Relaxed structures from a DFT study of N2H4 adsorbed on Mo(110) precovered with 12.5 NH per nm²

They can include metastable forms and reference structures, such as a clean host or a free molecule. Learned potentials proposed many of the starting structures, and made any amorphous part.

A slab (H18Mo64N16), relaxed in rev-vdW-DF2 with the first 32 atoms held:
98
Lattice="10.9074 0 0 -3.6358 10.2836 0 0 0 25" pbc="T T F"
Mo 0 0 6
Mo 2.727 0 6
Mo 5.454 0 6
Mo 8.181 0 6
Mo -0.909 2.571 6
Mo 1.818 2.571 6
Mo 4.545 2.571 6
Mo 7.272 2.571 6
Mo -1.818 5.142 6
Mo 0.909 5.142 6
Mo 3.636 5.142 6
Mo 6.363 5.142 6
Mo -2.727 7.713 6
Mo 0 7.713 6
Mo 2.727 7.713 6
Mo 5.454 7.713 6
Mo 0.909 1.285 8.226
Mo 3.636 1.285 8.226
Mo 6.363 1.285 8.226
Mo 9.089 1.285 8.226
Mo 0 3.856 8.226
Mo 2.727 3.856 8.226
Mo 5.454 3.856 8.226
Mo 8.181 3.856 8.226
Mo -0.909 6.427 8.226
Mo 1.818 6.427 8.226
Mo 4.545 6.427 8.226
Mo 7.272 6.427 8.226
Mo -1.818 8.998 8.226
Mo 0.909 8.998 8.226
Mo 3.636 8.998 8.226
Mo 6.363 8.998 8.226
Mo 8.15 0.067 10.431
Mo 4.525 2.579 10.438
Mo 7.246 2.636 10.444
Mo 9.986 2.576 10.438
Mo 6.344 5.215 10.424
Mo 5.427 7.791 10.419
Mo -0.002 0.014 10.464
Mo 5.41 0.046 10.457
Mo 1.829 2.535 10.471
Mo 0.937 5.109 10.535
Mo 9.089 5.134 10.453
Mo 3.587 5.16 10.485
Mo -2.726 7.718 10.474
Mo 0.014 7.672 10.467
Mo 2.67 7.756 10.477
Mo -0.877 10.235 10.479
Mo 5.36 4.224 12.63
Mo 4.439 6.82 12.622
Mo 3.481 9.406 12.645
Mo 0.854 1.087 12.664
Mo 8.983 1.398 12.737
Mo 6.212 1.668 12.666
Mo -1.905 8.807 12.685
Mo 6.218 9.088 12.729
Mo 2.84 3.428 12.774
Mo -0.027 3.682 12.771
Mo 8.098 3.97 12.751
Mo -0.964 6.284 12.766
Mo 7.145 6.519 12.751
Mo 0.963 8.489 12.805
Mo 3.68 0.833 12.88
Mo 1.894 5.92 12.974
N 3.801 5.15 13.715
N 2.861 7.702 13.703
N 4.589 2.57 13.77
N 1.827 10.235 13.773
N -0.388 2.041 13.975
N 7.66 2.333 13.979
N -1.328 4.644 14.009
N 6.76 4.901 13.995
N -2.26 7.244 13.997
N 5.837 7.485 13.993
N -3.129 9.805 13.96
N 4.923 10.056 13.978
N 1.439 4.208 14.1
N 0.463 6.901 14.104
H 3.828 5.1 14.745
H 2.85 7.741 14.734
H 4.707 2.642 14.795
H 1.963 10.281 14.797
H -0.432 2.029 15.001
H 7.647 2.362 15.007
H -1.357 4.676 15.036
H 6.733 4.912 15.023
H -2.352 7.22 15.02
H 5.792 7.501 15.02
H -3.329 9.774 14.968
H 4.9 10.085 15.006
N 3.009 0.637 15.117
H 1.321 4.196 15.123
H 0.302 6.819 15.118
H 2.029 0.943 15.156
H -1.226 9.053 15.34
H 0.334 9.248 15.615
H 3.528 1.319 15.686
N -0.577 9.658 15.87

A slab (H18Mo64N16), relaxed in rev-vdW-DF2 with the first 32 atoms held:
98
Lattice="10.9074 0 0 -3.6358 10.2836 0 0 0 25" pbc="T T F"
Mo 0 0 6
Mo 2.727 0 6
Mo 5.454 0 6
Mo 8.181 0 6
Mo -0.909 2.571 6
Mo 1.818 2.571 6
Mo 4.545 2.571 6
Mo 7.272 2.571 6
Mo -1.818 5.142 6
Mo 0.909 5.142 6
Mo 3.636 5.142 6
Mo 6.363 5.142 6
Mo -2.727 7.713 6
Mo 0 7.713 6
Mo 2.727 7.713 6
Mo 5.454 7.713 6
Mo 0.909 1.285 8.226
Mo 3.636 1.285 8.226
Mo 6.363 1.285 8.226
Mo 9.089 1.285 8.226
Mo 0 3.856 8.226
Mo 2.727 3.856 8.226
Mo 5.454 3.856 8.226
Mo 8.181 3.856 8.226
Mo -0.909 6.427 8.226
Mo 1.818 6.427 8.226
Mo 4.545 6.427 8.226
Mo 7.272 6.427 8.226
Mo -1.818 8.998 8.226
Mo 0.909 8.998 8.226
Mo 3.636 8.998 8.226
Mo 6.363 8.998 8.226
Mo 8.161 0.072 10.425
Mo 7.247 2.65 10.418
Mo 6.333 5.211 10.43
Mo 2.706 7.718 10.441
Mo 8.168 7.718 10.439
Mo 5.427 7.777 10.448
Mo 5.404 0.02 10.487
Mo 1.834 2.529 10.47
Mo -0.909 2.575 10.475
Mo 4.491 2.616 10.472
Mo 0.94 5.094 10.478
Mo -1.819 5.157 10.465
Mo 3.593 5.189 10.454
Mo 0.01 7.678 10.469
Mo -0.883 10.252 10.536
Mo 7.271 10.275 10.452
Mo 6.255 1.682 12.623
Mo 5.301 4.265 12.639
Mo 3.541 9.368 12.63
Mo -0.08 3.667 12.683
Mo 8.038 3.947 12.729
Mo -0.961 6.23 12.666
Mo 7.164 6.541 12.739
Mo 4.395 6.813 12.677
Mo 0.845 1.135 12.762
Mo 8.963 1.378 12.756
Mo 2.769 3.36 12.799
Mo 1.016 8.582 12.763
Mo -1.846 8.824 12.774
Mo 6.278 9.111 12.755
Mo 1.87 5.971 12.875
Mo 3.709 0.784 12.975
N 5.616 0.013 13.712
N 4.675 2.564 13.699
N 3.644 5.083 13.754
N 2.755 7.721 13.768
N -0.44 2.108 13.992
N 7.654 2.345 13.995
N -1.307 4.663 13.959
N 6.743 4.913 13.976
N -2.206 7.182 13.977
N 5.844 7.477 13.988
N -3.147 9.786 14.013
N 4.938 10.043 13.999
N 2.272 1.777 14.086
N -0.379 9.355 14.104
H 4.654 2.614 14.729
H 2.003 10.245 14.742
H 3.703 5.045 14.782
H 2.842 7.835 14.791
H -0.5 2.135 15.017
H 7.609 2.363 15.022
H -1.508 4.645 14.967
H 6.71 4.941 15.004
H -2.25 7.165 15.004
H 5.844 7.506 15.015
H -3.175 9.822 15.04
H 4.912 10.055 15.026
H 2.107 1.757 15.102
H 0.665 4.847 15.127
H -0.504 9.355 15.127
N 1.145 5.753 15.152
H 0.428 6.485 15.253
H 2.761 6.495 16.081
N 2.095 5.733 16.244
H 1.613 5.942 17.125

A slab (H18Mo64N16), relaxed in rev-vdW-DF2 with the first 32 atoms held:
98
Lattice="10.9074 0 0 -3.6358 10.2836 0 0 0 25" pbc="T T F"
Mo 0 0 6
Mo 2.727 0 6
Mo 5.454 0 6
Mo 8.181 0 6
Mo -0.909 2.571 6
Mo 1.818 2.571 6
Mo 4.545 2.571 6
Mo 7.272 2.571 6
Mo -1.818 5.142 6
Mo 0.909 5.142 6
Mo 3.636 5.142 6
Mo 6.363 5.142 6
Mo -2.727 7.713 6
Mo 0 7.713 6
Mo 2.727 7.713 6
Mo 5.454 7.713 6
Mo 0.909 1.285 8.226
Mo 3.636 1.285 8.226
Mo 6.363 1.285 8.226
Mo 9.089 1.285 8.226
Mo 0 3.856 8.226
Mo 2.727 3.856 8.226
Mo 5.454 3.856 8.226
Mo 8.181 3.856 8.226
Mo -0.909 6.427 8.226
Mo 1.818 6.427 8.226
Mo 4.545 6.427 8.226
Mo 7.272 6.427 8.226
Mo -1.818 8.998 8.226
Mo 0.909 8.998 8.226
Mo 3.636 8.998 8.226
Mo 6.363 8.998 8.226
Mo 5.443 0.021 10.437
Mo 8.13 0.02 10.44
Mo -0.074 7.708 10.422
Mo 2.654 7.71 10.437
Mo 5.38 7.708 10.422
Mo 8.103 7.719 10.408
Mo 10.847 0.039 10.47
Mo 2.702 0.054 10.495
Mo -0.866 2.571 10.468
Mo 1.854 2.561 10.534
Mo 4.591 2.581 10.497
Mo 7.311 2.571 10.484
Mo 0.914 5.142 10.454
Mo 3.636 5.137 10.459
Mo 6.348 5.138 10.463
Mo 9.079 5.139 10.475
Mo -2.238 8.965 12.614
Mo 0.523 8.957 12.628
Mo 5.923 9.002 12.629
Mo 4.02 1.31 12.739
Mo 8.309 3.998 12.684
Mo -1.05 6.518 12.742
Mo 4.387 6.488 12.734
Mo 7.122 6.523 12.722
Mo 3.214 8.986 12.654
Mo 6.838 1.344 12.808
Mo 9.567 1.404 12.795
Mo 2.863 3.937 12.8
Mo 0.105 3.96 12.757
Mo 1.668 6.464 12.754
Mo 5.597 3.921 12.881
Mo 1.39 1.384 12.969
N -0.879 10.117 13.705
N 7.313 10.158 13.695
N 1.823 10.26 13.743
N 4.591 10.261 13.745
N 1.511 4.847 14.019
N -1.234 4.853 13.981
N 4.238 4.919 14.025
N 7.025 4.914 13.99
N -2.398 7.431 13.978
N 0.344 7.418 13.994
N 3.063 7.427 13.978
N 5.787 7.439 13.967
N -0.024 2.403 14.092
N 2.832 2.374 14.138
H -0.82 10.116 14.735
H 7.265 10.154 14.726
H 1.829 10.136 14.771
H 4.597 10.157 14.774
N 6.799 2.091 14.989
H 4.778 2.293 14.965
H 7.616 2.72 15.016
N 5.621 2.897 14.985
H -1.267 4.909 15.006
H 1.45 4.867 15.045
H 4.136 5.032 15.044
H 7.064 5.089 15.004
H 0.319 7.435 15.022
H 3.038 7.424 15.006
H 5.755 7.444 14.996
H -2.44 7.461 15.005
H -0.038 2.583 15.107
H 2.67 2.494 15.151
H 6.836 1.419 15.772
H 5.576 3.552 15.781

A slab (H18Mo64N16), relaxed in rev-vdW-DF2 with the first 32 atoms held:
98
Lattice="10.9074 0 0 -3.6358 10.2836 0 0 0 25" pbc="T T F"
Mo 0 0 6
Mo 2.727 0 6
Mo 5.454 0 6
Mo 8.181 0 6
Mo -0.909 2.571 6
Mo 1.818 2.571 6
Mo 4.545 2.571 6
Mo 7.272 2.571 6
Mo -1.818 5.142 6
Mo 0.909 5.142 6
Mo 3.636 5.142 6
Mo 6.363 5.142 6
Mo -2.727 7.713 6
Mo 0 7.713 6
Mo 2.727 7.713 6
Mo 5.454 7.713 6
Mo 0.909 1.285 8.226
Mo 3.636 1.285 8.226
Mo 6.363 1.285 8.226
Mo 9.089 1.285 8.226
Mo 0 3.856 8.226
Mo 2.727 3.856 8.226
Mo 5.454 3.856 8.226
Mo 8.181 3.856 8.226
Mo -0.909 6.427 8.226
Mo 1.818 6.427 8.226
Mo 4.545 6.427 8.226
Mo 7.272 6.427 8.226
Mo -1.818 8.998 8.226
Mo 0.909 8.998 8.226
Mo 3.636 8.998 8.226
Mo 6.363 8.998 8.226
Mo 5.428 0.013 10.444
Mo 10.896 0.006 10.445
Mo 8.153 0.064 10.447
Mo 7.244 2.639 10.435
Mo 6.338 5.223 10.426
Mo 0.018 7.661 10.442
Mo 2.699 7.753 10.429
Mo 5.428 7.786 10.439
Mo 1.841 2.541 10.538
Mo 4.495 2.59 10.493
Mo 9.992 2.564 10.454
Mo 0.93 5.094 10.478
Mo 9.085 5.147 10.48
Mo 3.588 5.185 10.471
Mo -2.724 7.73 10.483
Mo -0.906 10.253 10.467
Mo 6.265 1.653 12.65
Mo 5.345 4.259 12.633
Mo -0.975 6.26 12.71
Mo 4.389 6.848 12.651
Mo 0.962 8.57 12.708
Mo -1.839 8.806 12.704
Mo 6.263 9.115 12.749
Mo 3.499 9.387 12.67
Mo 3.727 0.867 12.772
Mo 0.878 1.113 12.775
Mo 8.999 1.399 12.76
Mo -0.077 3.705 12.756
Mo 8.053 3.954 12.759
Mo 1.843 5.946 12.793
Mo 7.136 6.528 12.75
Mo 2.796 3.371 12.967
N 4.701 2.587 13.718
N 3.763 5.148 13.707
N 2.68 7.681 13.729
N 1.812 10.249 13.75
N -0.424 2.078 14.014
N 7.664 2.337 14.007
N -1.351 4.689 13.991
N 6.745 4.919 14.005
N -2.221 7.233 13.978
N 5.83 7.488 13.99
N -3.111 9.759 13.987
N 4.932 10.048 13.996
N 2.337 1.668 14.097
N 1.353 4.359 14.066
H 4.715 2.538 14.748
H 3.734 5.199 14.736
H 2.696 7.698 14.761
H 1.879 10.219 14.779
H -0.441 2.122 15.041
H 7.643 2.35 15.034
H -1.402 4.711 15.016
H 6.703 4.933 15.031
H -2.317 7.235 15
H 5.799 7.525 15.017
H -3.136 9.748 15.014
H 4.926 10.081 15.023
H 2.222 1.641 15.119
H 1.182 4.399 15.083
H 0.529 6.784 15.303
N 0.754 6.898 16.304
H 0.108 7.607 16.671
N 0.558 5.62 16.939
H -0.415 5.482 17.239
H 1.139 5.597 17.779

A slab (H18Mo64N16), relaxed in rev-vdW-DF2 with the first 32 atoms held:
98
Lattice="10.9074 0 0 -3.6358 10.2836 0 0 0 25" pbc="T T F"
Mo 0 0 6
Mo 2.727 0 6
Mo 5.454 0 6
Mo 8.181 0 6
Mo -0.909 2.571 6
Mo 1.818 2.571 6
Mo 4.545 2.571 6
Mo 7.272 2.571 6
Mo -1.818 5.142 6
Mo 0.909 5.142 6
Mo 3.636 5.142 6
Mo 6.363 5.142 6
Mo -2.727 7.713 6
Mo 0 7.713 6
Mo 2.727 7.713 6
Mo 5.454 7.713 6
Mo 0.909 1.285 8.226
Mo 3.636 1.285 8.226
Mo 6.363 1.285 8.226
Mo 9.089 1.285 8.226
Mo 0 3.856 8.226
Mo 2.727 3.856 8.226
Mo 5.454 3.856 8.226
Mo 8.181 3.856 8.226
Mo -0.909 6.427 8.226
Mo 1.818 6.427 8.226
Mo 4.545 6.427 8.226
Mo 7.272 6.427 8.226
Mo -1.818 8.998 8.226
Mo 0.909 8.998 8.226
Mo 3.636 8.998 8.226
Mo 6.363 8.998 8.226
Mo 5.434 0.018 10.421
Mo 10.899 0.004 10.431
Mo 8.16 0.067 10.431
Mo 7.251 2.646 10.422
Mo 6.336 5.216 10.422
Mo 5.42 7.779 10.429
Mo 1.838 2.546 10.524
Mo -0.906 2.564 10.451
Mo 4.497 2.594 10.481
Mo 0.953 5.104 10.544
Mo 9.084 5.145 10.456
Mo 3.579 5.183 10.487
Mo 0.022 7.663 10.46
Mo 8.175 7.723 10.459
Mo 2.67 7.752 10.474
Mo -0.896 10.243 10.467
Mo 6.267 1.661 12.629
Mo 5.343 4.259 12.641
Mo -1.015 6.222 12.65
Mo 4.391 6.804 12.641
Mo 3.492 9.405 12.639
Mo 9.002 1.395 12.748
Mo 8.059 3.948 12.75
Mo 7.129 6.514 12.727
Mo -1.873 8.797 12.661
Mo 6.255 9.104 12.729
Mo 3.749 0.856 12.768
Mo 0.881 1.103 12.758
Mo -0.08 3.685 12.77
Mo 0.958 8.58 12.822
Mo 2.828 3.351 12.949
Mo 1.855 5.935 13.047
N 4.707 2.575 13.715
N 2.804 7.714 13.716
N 3.779 5.129 13.803
N 1.859 10.281 13.761
N -0.426 2.046 14.01
N 7.666 2.33 13.994
N -1.347 4.672 14.011
N 6.755 4.913 13.999
N -2.201 7.238 13.961
N 5.83 7.482 13.966
N -3.117 9.751 13.964
N 4.934 10.039 13.97
N 2.352 1.639 14.079
N 1.379 4.204 14.089
H 4.719 2.52 14.746
H 2.923 7.777 14.743
H 5.591 0.048 14.791
H 3.885 5.12 14.831
H -0.443 2.07 15.038
H 7.638 2.342 15.022
H -1.516 4.615 15.025
H 6.717 4.922 15.027
H -0.062 6.045 15.034
H -2.439 7.171 14.96
H 5.786 7.505 14.994
N 0.436 8.014 14.96
H -3.151 9.737 14.991
H 4.917 10.066 14.998
H 2.246 1.63 15.104
H 1.298 4.09 15.11
N 0.812 6.598 15.074
H -0.572 8.117 15.15
H 0.973 8.559 15.651
H 1.277 6.422 15.985

A slab (H14Mo64N14), relaxed in rev-vdW-DF2 with the first 32 atoms held:
92
Lattice="10.9074 0 0 -3.6358 10.2836 0 0 0 25" pbc="T T F"
Mo 0 0 6
Mo 2.727 0 6
Mo 5.454 0 6
Mo 8.181 0 6
Mo -0.909 2.571 6
Mo 1.818 2.571 6
Mo 4.545 2.571 6
Mo 7.272 2.571 6
Mo -1.818 5.142 6
Mo 0.909 5.142 6
Mo 3.636 5.142 6
Mo 6.363 5.142 6
Mo -2.727 7.713 6
Mo 0 7.713 6
Mo 2.727 7.713 6
Mo 5.454 7.713 6
Mo 0.909 1.285 8.226
Mo 3.636 1.285 8.226
Mo 6.363 1.285 8.226
Mo 9.089 1.285 8.226
Mo 0 3.856 8.226
Mo 2.727 3.856 8.226
Mo 5.454 3.856 8.226
Mo 8.181 3.856 8.226
Mo -0.909 6.427 8.226
Mo 1.818 6.427 8.226
Mo 4.545 6.427 8.226
Mo 7.272 6.427 8.226
Mo -1.818 8.998 8.226
Mo 0.909 8.998 8.226
Mo 3.636 8.998 8.226
Mo 6.363 8.998 8.226
Mo 5.425 0.04 10.433
Mo 8.154 0.072 10.439
Mo 4.52 2.583 10.444
Mo 7.244 2.635 10.446
Mo 9.987 2.576 10.444
Mo 6.336 5.21 10.435
Mo 5.429 7.793 10.425
Mo -0.89 10.232 10.443
Mo 0.004 0.016 10.482
Mo 1.822 2.539 10.466
Mo 0.933 5.112 10.537
Mo 9.083 5.135 10.454
Mo 3.587 5.16 10.491
Mo -2.73 7.718 10.482
Mo 0.021 7.665 10.477
Mo 2.677 7.758 10.475
Mo 5.357 4.223 12.649
Mo 4.437 6.828 12.63
Mo 3.691 0.854 12.715
Mo 0.887 1.094 12.699
Mo 8.989 1.402 12.748
Mo 6.225 1.674 12.671
Mo -1.88 8.831 12.709
Mo 6.226 9.098 12.748
Mo 3.479 9.419 12.654
Mo 2.821 3.437 12.77
Mo -0.032 3.683 12.773
Mo 8.091 3.97 12.758
Mo -0.982 6.279 12.761
Mo 7.144 6.524 12.76
Mo 0.935 8.514 12.801
Mo 1.886 5.94 12.965
N 3.793 5.156 13.718
N 2.855 7.715 13.704
N 1.771 10.251 13.74
N 4.538 2.537 13.751
N -0.382 2.044 13.985
N 7.659 2.336 13.995
N -1.333 4.648 14.014
N 6.756 4.907 14.006
N -2.262 7.261 13.991
N 5.835 7.489 14.003
N -3.126 9.804 13.972
N 4.922 10.058 13.99
N 1.429 4.237 14.094
N 0.447 6.925 14.081
H 3.812 5.107 14.747
H 2.835 7.759 14.735
H 5.457 0.011 14.77
H 4.601 2.513 14.781
H -0.401 2.029 15.011
H 7.655 2.373 15.022
H -1.36 4.684 15.04
H 6.736 4.921 15.033
H -2.317 7.308 15.014
H 5.793 7.504 15.029
H -3.207 9.807 14.995
H 4.903 10.094 15.017
H 1.322 4.205 15.116
H 0.277 6.901 15.095
